Relaxed structures: amorphous SiO2/HfO2 with an oxide layer of 75% Nb and 25% U

Each slab has the added oxide between SiO2 below and HfO2 above. Learned potentials melted, quenched and relaxed it. DFT then relaxed only its middle, for up to 12 steps.

A slab (Hf24Nb6O117Si24U2), relaxed in r2SCAN:
173
Lattice="10.5 0 0 0 10.5 0 0 0 30" pbc="T T F"
O 6.931 1.698 5.168
O 6.355 4.455 5.398
O 7.755 9.486 5.392
O 8.863 3.273 5.517
O 6.727 7.056 5.667
Si 7.271 3.165 5.812
O 9.401 7.14 5.755
Si 6.895 0.259 5.97
O 0.881 2.665 6.005
O 5.298 10.439 5.972
O 4.234 6.1 6.082
Si 8.002 7.991 6.054
Si 5.842 5.8 6.213
O 1.516 6.285 6.221
O 3.029 1.208 6.59
O 3.01 3.944 6.612
Si 10.006 3.238 6.654
Si 2.876 5.554 6.806
Si 10.464 6.344 6.761
Si 2.219 2.569 6.924
O 10.113 4.796 7.1
Si 4.367 0.51 7.175
O 7.133 3.147 7.425
O 7.339 0.576 7.528
O 8.03 8.326 7.638
O 6.109 5.636 7.8
O 9.803 2.257 7.973
O 5.075 1.674 8.078
O 4.183 9.731 8.137
O 10.271 7.116 8.185
Si 6.678 1.872 8.295
O 2.779 5.827 8.405
O 1.797 2.549 8.504
Si 8.895 7.682 8.843
Si 0.366 2.555 9.234
Si 6.316 6.219 9.268
O 7.886 6.532 9.405
O 5.428 7.593 9.403
O 2.819 8.198 9.448
Si 4.307 8.78 9.392
Si 2.439 6.686 9.751
O 6.925 1.943 9.857
O 0.264 4.01 9.971
O 5.989 4.987 10.271
O 9.404 8.251 10.306
O 0.299 1.461 10.431
O 1.031 6.784 10.504
O 4.519 9.787 10.609
O 3.444 6.136 10.896
Si 7.055 1.688 11.444
Si 10.218 7.257 11.365
Si 0.194 4.494 11.539
O 8.552 1.223 11.662
O 9.654 5.73 11.663
Si 5.846 4.479 11.798
Si 10.067 1.66 11.876
O 6.21 0.465 12.063
O 6.715 3.139 12.135
O 4.293 4.065 12.124
Si 5.018 9.873 12.11
Si 3.193 5.26 12.221
O 10.114 3.215 12.332
O 1.662 4.774 12.255
O 5.362 8.348 12.573
O 6.236 5.794 12.69
O 10.398 7.882 12.84
O 3.876 0.001 13.07
O 0.127 0.8 13.115
Si 5.31 6.94 13.372
O 3.793 6.205 13.481
O 8.436 1.627 14.472
Si 9.839 0.827 14.553
O 3.096 2.331 14.695
Nb 4.077 0.786 14.779
O 5.769 1.346 14.85
O 5.835 7.293 14.854
O 9.407 9.773 14.874
O 5.601 3.973 14.98
U 10.264 7.968 15.071
O 1.699 8.912 15.053
O 8.49 4.18 15.195
Nb 7.175 2.827 15.303
O 2.176 4.47 15.31
O 4.337 9.455 15.613
O 0.36 1.378 15.664
Nb 3.956 4.608 15.734
O 0.422 6.302 15.792
O 8.63 7.085 15.776
Hf 1.706 2.706 16.351
O 2.807 0.794 16.539
Nb 5.18 7.993 16.497
Hf 9.227 5.274 16.63
O 4.293 6.197 16.585
Nb 2.156 9.554 16.756
O 7.164 2.347 17.041
O 0.154 3.795 17.128
O 3.602 3.461 17.189
O 6.691 8.653 17.227
O 0.374 8.911 17.194
O 7.192 4.879 17.379
O 3.428 8.409 17.554
O 1.777 2.299 18.803
O 9.148 5.053 18.764
U 7.042 3.644 18.883
O 2.002 10.092 18.856
O 5.289 2.312 19.049
O 5.243 4.796 19.002
O 5.197 7.539 19.048
O 8.838 7.637 19.011
O 8.793 10.127 18.986
O 8.867 2.487 19.101
O 1.881 4.831 19.057
O 5.186 9.99 19.117
Hf 3.562 3.648 19.315
Hf 0.155 3.685 19.258
O 1.844 7.699 19.349
Hf 0.007 8.883 19.282
Hf 7.116 8.908 19.262
Nb 3.593 8.839 19.55
Hf 1.803 1.021 20.464
Hf 5.331 0.971 20.548
Hf 8.812 1.007 20.508
O 7.169 5.082 20.548
Hf 5.369 6.183 20.538
Hf 8.886 6.275 20.51
Hf 1.816 6.16 20.599
O 0.124 10.366 20.674
O 7.063 10.367 20.745
O 0.062 5.079 20.816
O 3.612 5.103 20.833
O 3.498 2.346 20.936
O 0.166 2.369 20.946
O 7.047 2.37 20.91
O 7.066 7.613 20.942
O 3.487 10.285 20.869
O 3.675 7.621 21.045
O 10.483 7.634 21.001
O 1.825 1.227 22.66
O 5.328 1.228 22.659
O 8.823 1.222 22.657
O 1.819 6.476 22.658
O 5.326 6.478 22.655
O 8.829 6.471 22.656
O 1.826 3.752 22.848
O 5.325 3.754 22.846
O 1.825 9.002 22.849
O 5.325 9.004 22.847
O 8.827 8.999 22.849
O 8.825 3.747 22.852
Hf 0.076 2.634 23.141
Hf 3.575 2.637 23.141
Hf 7.074 2.634 23.142
Hf 0.075 7.882 23.142
Hf 3.574 7.888 23.138
Hf 7.074 7.886 23.136
Hf 1.825 5.22 24.24
Hf 5.325 5.221 24.237
Hf 8.825 5.219 24.24
Hf 1.826 10.469 24.241
Hf 5.326 10.47 24.24
Hf 8.825 10.468 24.24
O 0.073 1.259 24.612
O 3.575 1.262 24.611
O 7.076 1.261 24.616
O 0.072 6.51 24.617
O 3.573 6.512 24.608
O 7.075 6.513 24.608
O 0.076 4.069 24.667
O 3.576 4.071 24.666
O 7.072 4.072 24.667
O 0.076 9.318 24.668
O 3.576 9.32 24.668
O 7.074 9.32 24.663

A slab (Hf24Nb6O117Si24U2), relaxed in r2SCAN:
173
Lattice="10.5 0 0 0 10.5 0 0 0 30" pbc="T T F"
O 0.493 5.216 5.263
O 2.573 7.153 5.451
O 10.473 7.84 5.706
O 10.097 2.412 5.866
Si 1.056 6.641 5.888
O 5.292 7.533 5.97
O 3.752 9.564 6.003
O 7.954 8.522 6.116
Si 0.107 3.94 6.255
O 7.368 5.939 6.33
Si 3.743 7.962 6.303
O 5.491 1.182 6.469
Si 6.806 7.455 6.586
O 10.063 10.273 6.593
O 2.925 1.389 6.742
Si 9.496 8.738 6.658
Si 4.159 0.345 6.895
O 8.011 1.134 7.003
Si 9.605 1.288 6.975
O 1.523 3.655 6.959
O 6.892 3.44 7.123
O 9.396 4.462 7.192
Si 6.64 1.864 7.4
Si 7.82 4.749 7.356
O 1.114 6.364 7.48
Si 2.595 2.684 7.632
O 3.295 7.754 7.867
O 3.906 3.559 7.952
O 6.683 7.696 8.198
O 9.544 8.254 8.219
O 5.128 5.672 8.419
O 4.412 10.347 8.431
O 10.08 1.79 8.469
Si 2.109 6.927 8.612
O 7.615 5.301 8.874
O 6.284 1.548 8.966
O 2.072 2.208 9.069
Si 4.027 4.717 9.072
Si 6.416 6.373 9.082
O 2.715 5.621 9.354
Si 5.378 0.378 9.589
O 1.294 7.863 9.618
Si 0.571 2.142 9.701
Si 10.185 8.044 9.669
O 6.469 9.891 10.258
O 10.461 3.393 10.535
O 4.451 4.024 10.49
O 9.556 6.845 10.547
O 9.838 9.335 10.492
O 6.204 6.815 10.628
O 4.362 0.826 10.748
O 0.649 0.977 10.8
Si 10.064 0.041 11.496
O 8.547 0.582 11.652
Si 7.208 10.176 11.683
Si 10.129 3.643 12.132
Si 4.364 3.869 12.109
Si 9.514 6.49 12.123
Si 6.694 7.211 12.127
O 7.438 8.672 12.235
Si 4.645 0.807 12.331
O 10.424 5.22 12.401
O 8.557 3.42 12.534
O 7.943 6.178 12.481
O 6.221 0.579 12.598
O 2.99 4.386 12.727
O 5.783 4.363 12.711
O 4.165 2.298 12.779
O 0.147 10.117 12.912
O 0.628 2.81 13.069
O 3.889 10.124 13.097
O 5.543 7.189 13.235
O 9.961 7.61 13.212
Nb 7.324 4.107 13.88
Si 0.281 8.849 13.881
Hf 2.295 3.053 14.082
O 1.834 8.57 14.14
O 2.158 1.068 14.527
O 6.557 2.784 14.809
O 3.663 5.739 14.794
Nb 3 9.98 14.787
O 7.082 5.746 14.934
O 9.132 3.978 15.035
Nb 5.071 6.787 15.13
O 10.019 9.17 15.273
O 6.895 8.327 15.637
O 3.92 3.037 15.694
O 1.458 3.956 15.713
U 8.493 7.439 15.832
O 4.04 8.263 15.815
O 4.455 0.224 15.855
O 9.988 6.376 15.978
Hf 5.385 1.845 16.383
O 10.221 1.708 16.482
U 10.103 4.066 16.685
Hf 3.478 4.767 16.687
O 1.905 9.868 16.652
O 5.201 5.826 16.792
Nb 10.469 0.002 17.006
O 7.295 1.947 17.189
O 2.112 6.09 17.223
O 8.788 9.659 17.415
O 8.461 4.599 17.552
Hf 3.564 9.105 17.729
O 8.139 7.181 17.802
O 5.34 9.704 18.229
O 5.002 1.838 18.359
O 3.258 4.247 18.616
O 0.492 4.351 18.574
O 0.445 0.399 18.738
Hf 7.276 9.084 18.732
O 0.684 7.338 18.902
Nb 7.049 2.294 18.979
O 6.059 4.052 18.975
O 6.121 7.347 19.03
O 3.367 7.566 18.993
Hf 7.251 5.694 19.103
Nb 2.024 6.009 19.109
O 3.095 10.243 19.379
O 7.044 0.487 19.571
O 8.605 2.999 19.722
Hf 4.895 0.518 20.138
O 8.446 8.644 20.208
Hf 4.356 3.737 20.335
O 8.855 5.767 20.252
Hf 1.552 0.576 20.381
Hf 10.116 4.018 20.463
Hf 4.769 7.273 20.51
Hf 10.028 7.596 20.491
O 3.324 1.977 20.56
O 3.403 5.665 20.59
O 5.872 2.303 20.838
O 0.689 2.345 20.902
O 0.821 5.705 20.875
O 6.015 5.708 20.912
O 5.517 9.185 20.888
O 0.841 9.235 20.963
O 4.719 0.482 22.566
O 9.97 0.479 22.562
O 4.72 3.986 22.568
O 9.971 3.981 22.558
O 4.719 7.482 22.569
O 9.968 7.48 22.559
O 1.999 0.479 22.765
O 7.249 0.478 22.752
O 2.001 3.978 22.762
O 7.25 3.979 22.753
O 2 7.481 22.764
O 7.246 7.476 22.76
Hf 0.887 2.228 23.047
Hf 6.134 2.228 23.043
Hf 0.887 5.729 23.044
Hf 0.886 9.228 23.047
Hf 6.134 9.229 23.046
Hf 6.132 5.726 23.051
Hf 8.72 0.476 24.144
Hf 8.722 3.976 24.143
Hf 8.723 7.475 24.145
Hf 3.473 0.479 24.154
Hf 3.472 3.978 24.155
Hf 3.472 7.479 24.155
O 4.769 2.232 24.52
O 10.018 2.231 24.518
O 4.769 5.729 24.53
O 10.018 5.726 24.515
O 4.771 9.231 24.524
O 10.019 9.225 24.518
O 2.327 2.229 24.579
O 7.576 2.226 24.567
O 2.326 5.729 24.575
O 7.577 5.724 24.573
O 2.328 9.229 24.578
O 7.578 9.229 24.568

A slab (Hf24Nb6O117Si24U2), relaxed in r2SCAN:
173
Lattice="10.5 0 0 0 10.5 0 0 0 30" pbc="T T F"
O 1.396 0.926 5.222
O 4.021 1.155 5.263
O 2.792 8.955 5.269
O 6.609 2.054 5.417
O 0.823 3.657 5.527
Si 2.76 0.124 5.682
O 9.337 1.757 5.669
O 4.261 6.503 5.719
O 4.731 3.863 5.792
Si 0.438 2.083 5.912
Si 5.057 2.26 5.95
O 1.676 6.366 6.116
Si 2.963 7.455 6.099
O 9.622 5.495 6.328
Si 7.914 2.068 6.422
Si 0.707 5.04 6.466
Si 5.08 5.308 6.517
O 6.716 5.609 6.53
O 8.079 3.522 7.126
Si 8.201 5.135 7.099
O 2.84 0.066 7.301
O 0.707 1.94 7.494
O 7.493 1.018 7.613
O 5.08 1.998 7.563
O 3.342 8.028 7.576
O 5.368 9.921 7.876
O 1.086 4.467 7.978
O 4.499 5.243 8.046
Si 3.788 9.513 8.069
Si 6.01 0.874 8.292
O 8.447 5.785 8.556
Si 0.792 3.009 8.697
Si 5.381 5.465 9.404
O 6.308 6.823 9.393
O 8.796 8.215 9.443
O 9.92 2.985 9.548
O 6.301 4.118 9.452
O 0.474 10.071 9.474
O 1.845 2.025 9.562
O 3.186 9.977 9.559
Si 7.933 6.84 9.668
O 6.164 1.402 9.825
Si 1.845 0.393 9.944
Si 9.877 9.144 10.273
Si 6.386 2.881 10.5
O 4.461 5.505 10.727
Si 9.474 3.065 11.1
O 8.885 10.15 11.091
O 7.872 3.034 11.152
O 8.132 6.327 11.201
O 0.27 8.123 11.171
O 2.584 3.867 11.489
O 1.768 0.473 11.575
O 5.198 3.128 11.573
O 10.331 4.338 11.623
Si 4.136 4.341 11.823
O 9.948 1.812 12.093
Si 1.303 4.509 12.307
O 1.581 6.086 12.405
Si 8.99 0.473 12.475
Si 0.657 7.416 12.578
Si 8.248 6.596 12.806
O 7.59 1.056 13.058
Nb 1.722 1.641 13.084
O 7.512 8.064 13.102
O 9.781 6.88 13.246
O 4.187 4.85 13.337
O 3.527 1.43 13.415
O 1.283 3.473 13.561
O 1.385 8.412 13.591
O 9.606 10.046 13.59
O 7.702 5.44 13.767
O 5.203 10.017 14.388
O 1.127 0.785 14.508
Si 7.221 1.736 14.501
O 5.664 2.129 14.525
Si 4.523 0.979 14.633
O 5.628 7.109 14.586
O 8.078 2.984 14.945
U 6.769 8.63 14.909
Hf 0.403 9.38 14.976
Hf 4.391 5.569 15.165
O 7.36 0.524 15.631
Hf 7.845 4.832 15.712
O 3.277 7.055 15.756
O 3.741 1.132 16.02
O 9.052 9.225 16.039
O 8.295 6.823 16.102
O 2.921 4.475 16.211
O 0.473 7.506 16.182
O 5.938 4.949 16.322
O 9.834 4.219 16.53
O 1.682 9.721 16.543
O 6.229 8.592 16.704
O 9.821 1.447 16.817
Hf 2.322 7.832 17.219
Nb 8.448 0.326 17.255
Nb 9.479 7.719 17.388
Hf 2.74 0.605 17.627
O 3.757 9.185 17.912
O 7.807 4.084 17.963
Nb 2.62 4.37 17.979
O 1.829 2.586 18.091
U 9.845 3.287 18.165
O 9.156 9.428 18.45
O 6.701 10.332 18.408
O 4.325 4.12 18.609
O 2.906 6.333 18.578
O 0.792 4.91 18.687
O 8.697 6.562 18.674
O 5.484 6.844 18.685
O 0.681 7.769 18.672
Nb 5.546 8.785 18.748
O 8.367 1.515 18.824
Hf 6.173 4.753 18.874
O 1.188 0.301 19.017
O 4.219 1.06 18.979
O 10.226 2.793 19.966
O 5.995 3.075 20.14
O 7.25 8.591 20.116
Hf 7.904 0.034 20.209
O 4.641 8.641 20.326
Hf 0.847 9.214 20.302
Hf 0.853 6.229 20.359
Hf 3.993 6.753 20.449
Hf 1.342 1.658 20.604
Nb 4.737 1.818 20.562
Hf 8.193 6.872 20.619
O 6.307 5.664 20.736
O 2.246 7.806 20.689
O 3.006 2.641 20.804
O 9.935 7.859 20.871
O 9.822 0.059 20.995
O 6.102 0.411 21.031
O 2.6 5.321 21.003
O 9.622 5.339 20.994
O 2.368 10.478 21.103
O 0.91 1.323 22.644
O 4.42 1.323 22.646
O 7.91 1.323 22.647
O 0.915 6.574 22.644
O 4.418 6.572 22.645
O 7.912 6.574 22.645
O 0.915 4.043 22.833
O 4.417 4.042 22.835
O 7.919 4.043 22.837
O 0.911 9.294 22.847
O 4.414 9.293 22.845
O 7.909 9.292 22.846
Hf 2.666 5.157 23.122
Hf 6.167 5.16 23.122
Hf 9.666 5.158 23.123
Hf 2.662 10.405 23.128
Hf 6.162 10.41 23.134
Hf 9.659 10.406 23.131
Hf 0.913 2.57 24.227
Hf 4.415 2.571 24.229
Hf 7.915 2.572 24.231
Hf 0.911 7.817 24.234
Hf 4.413 7.818 24.233
Hf 7.909 7.817 24.235
O 2.663 1.271 24.6
O 6.163 1.275 24.61
O 9.66 1.272 24.603
O 2.663 3.713 24.647
O 6.165 3.717 24.648
O 2.662 6.518 24.6
O 6.164 6.52 24.604
O 9.663 6.52 24.602
O 9.667 3.715 24.653
O 2.662 8.961 24.656
O 6.16 8.964 24.663
O 9.659 8.961 24.658

A slab (Hf24Nb6O117Si24U2), relaxed in r2SCAN:
173
Lattice="10.5 0 0 0 10.5 0 0 0 30" pbc="T T F"
O 1.267 0.123 5.234
O 0.49 7.967 5.339
O 6.557 0.323 5.429
O 2.345 2.781 5.406
O 3.813 0.568 5.546
O 9.202 10.196 5.475
O 9.549 5.747 5.727
O 5.148 8.707 5.835
Si 0.176 9.542 5.806
Si 2.338 1.19 5.864
O 1.743 5.409 5.892
O 7.135 4.186 6.052
O 4.388 4.452 6.12
Si 0.481 6.482 6.125
O 7.004 6.656 6.148
Si 5.132 10.328 6.092
Si 2.765 4.144 6.261
Si 8.097 5.47 6.428
Si 7.849 10.387 6.36
Si 6.256 7.944 6.767
Si 5.749 4.013 6.943
O 7.51 8.94 7.03
O 1.971 1.234 7.447
O 0.181 9.492 7.421
O 5.652 2.505 7.497
O 7.8 0.941 7.621
O 5.297 0.058 7.717
O 0.517 6.892 7.699
O 2.685 3.723 7.832
O 8.501 5.274 8.003
O 5.387 7.601 8.097
Si 6.307 1.23 8.269
O 5.978 4.854 8.333
Si 0.326 8.301 8.489
Si 2.272 2.344 8.577
Si 7.352 5.192 9.163
O 1.695 8.713 9.269
O 3.442 1.737 9.524
O 9.622 7.999 9.519
O 1.123 2.867 9.657
Si 5.55 7.364 9.673
O 6.437 1.251 9.86
O 6.962 6.581 9.884
O 4.25 6.555 10.188
O 7.83 4.209 10.358
O 5.718 8.714 10.553
O 2.179 5.074 10.78
Si 1.8 9.081 10.835
Si 3.278 1.361 11.1
Si 1.488 3.627 11.086
Si 9.618 8.177 11.13
O 2.641 10.38 11.21
Si 3.101 6.307 11.29
O 0.275 9.341 11.344
Si 6.238 1.226 11.475
O 2.328 7.733 11.577
O 8.15 8.477 11.607
O 4.686 1.36 11.826
O 2.446 2.538 11.824
Si 7.398 4.016 11.928
Si 6.613 8.828 11.924
O 7.018 2.468 12.099
O 0.323 3.923 12.147
O 10.199 7.005 12.115
O 6.226 5.052 12.291
O 6.724 10.408 12.252
O 3.692 5.942 12.741
O 5.987 7.857 13.038
O 8.514 4.258 13.075
Si 9.958 3.607 13.486
Nb 5.348 6.042 13.681
O 9.958 9.443 13.732
O 10.017 2.018 13.761
Nb 0.339 7.849 13.752
O 2.025 7.982 14.612
O 5.111 4.619 14.83
O 10.221 4.386 14.893
O 7.029 6.37 14.943
O 9.938 7.019 15.022
O 4.915 9.686 14.993
U 9.443 0.498 15.128
O 7.911 1.375 15.235
O 4.387 7.06 15.201
O 7.819 9.176 15.186
O 0.8 0.051 15.534
Si 2.85 7.1 15.733
O 5.428 2.181 15.808
Hf 8.701 5.548 15.811
O 2.051 5.663 15.751
U 6.487 8.209 16.078
Nb 4.901 0.469 16.233
O 1.016 2.548 16.595
Hf 5.356 3.917 16.648
O 7.47 4.16 16.691
Nb 1.183 4.393 16.893
O 8.255 7.203 17.112
O 6.257 10.184 17.12
O 2.786 7.655 17.247
O 3.317 0.498 17.298
O 3.442 3.878 17.256
Hf 1.272 0.725 17.396
O 9.79 4.867 17.451
O 9.726 0.406 17.564
O 5.571 7.481 17.555
O 1.526 4.76 18.633
Hf 8.11 3.97 18.67
O 5.92 4.271 18.691
O 7.227 2.057 18.849
O 1.927 9.758 18.891
O 1.938 1.908 19.007
Hf 8.459 7.582 19.104
Hf 3.554 7.669 19.093
O 4.62 9.444 19.122
O 7.5 9.406 19.095
O 4.45 2.078 19.154
Hf 8.645 0.731 19.274
Hf 3.314 3.919 19.335
O 4.019 5.79 19.434
Nb 3.509 0.489 19.546
O 9.616 2.721 19.503
O 7.77 5.789 19.489
O 10.254 7.967 19.596
O 10.23 0.385 20.488
Hf 5.878 5.479 20.468
O 5.251 7.571 20.523
Hf 0.75 2.261 20.597
Hf 6.021 2.298 20.576
Hf 0.917 9.176 20.561
Nb 6.168 9.253 20.58
O 2.431 7.846 20.777
O 4.951 0.41 20.949
O 7.361 3.842 20.926
O 7.444 0.531 21.014
O 2.084 3.713 20.968
O 4.752 3.875 20.975
O 7.613 7.882 21.021
O 2.266 0.517 21.052
O 6.279 5.74 22.644
O 1.035 2.24 22.653
O 6.281 2.246 22.659
O 1.027 5.744 22.657
O 1.028 9.235 22.659
O 6.282 9.236 22.652
O 8.808 2.243 22.847
O 3.553 5.74 22.845
O 3.556 9.238 22.847
O 3.559 2.239 22.852
O 8.806 5.743 22.856
O 8.807 9.244 22.86
Hf 2.444 0.489 23.138
Hf 7.695 0.493 23.142
Hf 2.443 3.989 23.136
Hf 7.692 3.993 23.137
Hf 2.438 7.49 23.141
Hf 7.694 7.492 23.137
Hf 5.027 2.24 24.241
Hf 10.279 2.242 24.236
Hf 5.029 5.739 24.229
Hf 10.277 5.741 24.244
Hf 5.027 9.237 24.234
Hf 10.279 9.241 24.246
O 1.072 0.491 24.609
O 6.321 0.489 24.61
O 1.072 3.993 24.609
O 6.321 3.996 24.609
O 1.071 7.492 24.619
O 6.32 7.486 24.605
O 3.881 0.488 24.665
O 9.132 0.498 24.671
O 3.881 3.991 24.662
O 9.13 3.99 24.666
O 3.88 7.489 24.661
O 9.129 7.493 24.671

A slab (Hf24Nb6O117Si24U2), relaxed in r2SCAN:
173
Lattice="10.5 0 0 0 10.5 0 0 0 30" pbc="T T F"
O 7.506 3.908 5.171
O 10.264 2.8 5.448
O 5.923 6.235 5.36
Si 6.281 4.722 5.932
Si 8.931 3.667 5.957
O 4.933 3.802 6.004
O 3.517 6.931 5.989
O 5.306 8.948 6.002
O 1.143 0.468 6.078
O 2.437 2.69 6.085
Si 5.055 7.336 6.226
O 4.754 1.205 6.296
O 9.44 5.187 6.267
Si 0.943 2.064 6.363
O 1.452 8.335 6.484
Si 3.985 2.627 6.633
O 1.377 5.684 6.809
Si 2.263 7.018 6.992
Si 4.836 10.209 6.961
Si 1.723 9.815 7.063
O 8.547 2.899 7.34
O 6.855 5.044 7.421
O 3.308 9.922 7.388
Si 10.419 5.594 7.488
O 5.298 7.05 7.813
O 0.447 2.175 7.933
O 3.798 2.827 8.237
O 10.167 6.987 8.264
O 5.816 10.239 8.267
Si 6.586 6.3 8.405
Si 9.658 3 8.518
O 7.691 7.498 8.47
O 1.031 9.946 8.485
O 2.628 7.058 8.573
O 10.247 4.505 8.67
Si 9.056 7.488 9.319
O 9.367 9.015 9.719
Si 5.946 0.254 9.823
Si 3.938 2.369 9.772
O 5.444 1.792 9.907
O 9.146 2.423 9.901
O 6.218 5.829 9.93
Si 0.426 9.414 9.863
O 2.789 1.282 10.128
Si 2.362 7.158 10.137
O 1.047 8.027 10.412
O 8.99 6.44 10.537
O 7.364 0.12 10.604
O 2.278 5.65 10.656
O 4.892 9.941 10.716
O 0.63 0.073 10.929
O 3.707 3.505 10.872
O 3.492 7.865 11
Si 1.72 1.179 11.334
Si 9.694 2.603 11.419
O 0.811 2.513 11.507
Si 6.011 6.171 11.523
Si 3.225 4.811 11.667
Si 4.62 8.732 11.711
O 5.915 7.771 11.821
O 9.323 4.085 11.902
Si 8.887 5.634 11.933
O 4.633 5.518 12.078
Si 7.893 0.245 12.152
O 9 1.439 12.277
O 7.318 5.671 12.343
O 2.469 0.848 12.723
O 2.222 4.593 12.919
O 8.395 9.39 12.869
O 9.943 6.313 12.964
O 6.652 0.841 13.052
O 0.543 9.22 13.097
O 4.125 9.306 13.144
Si 3.282 0.01 13.831
U 9.907 8.387 14.149
Nb 0.983 5.371 14.191
O 4.253 1.035 14.649
O 6.143 3.326 14.559
O 1.232 7.101 14.608
Nb 6.064 1.621 14.652
O 2.333 9.919 15.014
O 10.053 4.694 15.194
O 9.027 7.346 15.43
O 2.319 4.832 15.519
O 9.685 10.139 15.654
O 7.187 1.026 16.125
O 6.967 5.844 16.272
Hf 8.966 5.471 16.746
Nb 2.3 9.742 16.896
Nb 8.537 0.041 16.971
O 4.05 6.235 17.032
O 1.114 3.397 17.155
O 1.061 8.473 17.239
Nb 2.29 5.272 17.307
O 3.978 9.082 17.344
O 1.25 0.766 17.449
O 4.603 3.668 17.354
O 8.103 3.822 17.434
Nb 5.619 5.288 17.371
O 0.611 5.926 17.427
O 7.745 8.976 17.385
O 9.14 1.224 18.501
U 0.858 2.416 18.706
O 8.929 6.392 18.678
O 5.969 6.821 18.813
O 2.588 4.24 19.038
O 2.554 6.861 19.002
O 2.864 1.657 19.107
O 6.097 1.737 19.064
Hf 7.804 2.921 19.212
O 6.11 4.344 19.166
Hf 4.289 8.212 19.246
O 9.566 9.127 19.191
O 2.451 9.462 19.201
O 9.76 3.733 19.342
Hf 0.873 8.149 19.303
Hf 7.734 8.06 19.289
O 6.031 9.318 19.332
Hf 4.434 2.908 19.367
O 0.698 1.345 20.423
Hf 9.479 0.09 20.636
Hf 6.127 0.338 20.649
Hf 9.527 5.362 20.576
O 0.624 6.655 20.626
Hf 2.679 0.308 20.7
Hf 2.481 5.521 20.657
Hf 6.035 5.65 20.716
O 7.932 1.396 20.781
O 4.303 6.712 20.793
O 7.766 6.699 20.877
O 4.416 1.43 20.955
O 4.286 4.148 21.038
O 7.795 4.118 21.012
O 4.197 9.388 21.046
O 0.892 4.218 21.149
O 0.807 9.391 21.1
O 7.839 9.358 21.076
O 2.557 5.278 22.739
O 6.055 5.282 22.738
O 9.561 5.278 22.742
O 2.558 0.03 22.755
O 6.059 0.034 22.755
O 9.559 0.029 22.756
O 2.558 2.748 22.94
O 9.562 2.748 22.938
O 6.06 2.753 22.942
O 2.557 8.003 22.946
O 6.059 8.007 22.95
O 9.557 8.003 22.946
Hf 0.81 3.865 23.221
Hf 4.308 3.864 23.22
Hf 7.812 3.865 23.218
Hf 0.808 9.117 23.238
Hf 4.308 9.117 23.237
Hf 7.809 9.118 23.239
Hf 2.559 1.28 24.337
Hf 6.06 1.282 24.337
Hf 9.561 1.282 24.337
Hf 2.557 6.524 24.328
Hf 6.058 6.525 24.328
Hf 9.558 6.526 24.329
O 0.811 5.229 24.698
O 4.307 5.228 24.696
O 7.806 5.23 24.692
O 0.812 10.483 24.714
O 4.309 10.483 24.713
O 7.809 10.485 24.714
O 0.808 2.427 24.756
O 4.308 2.426 24.753
O 7.812 2.427 24.752
O 0.806 7.67 24.759
O 4.306 7.669 24.757
O 7.809 7.671 24.761
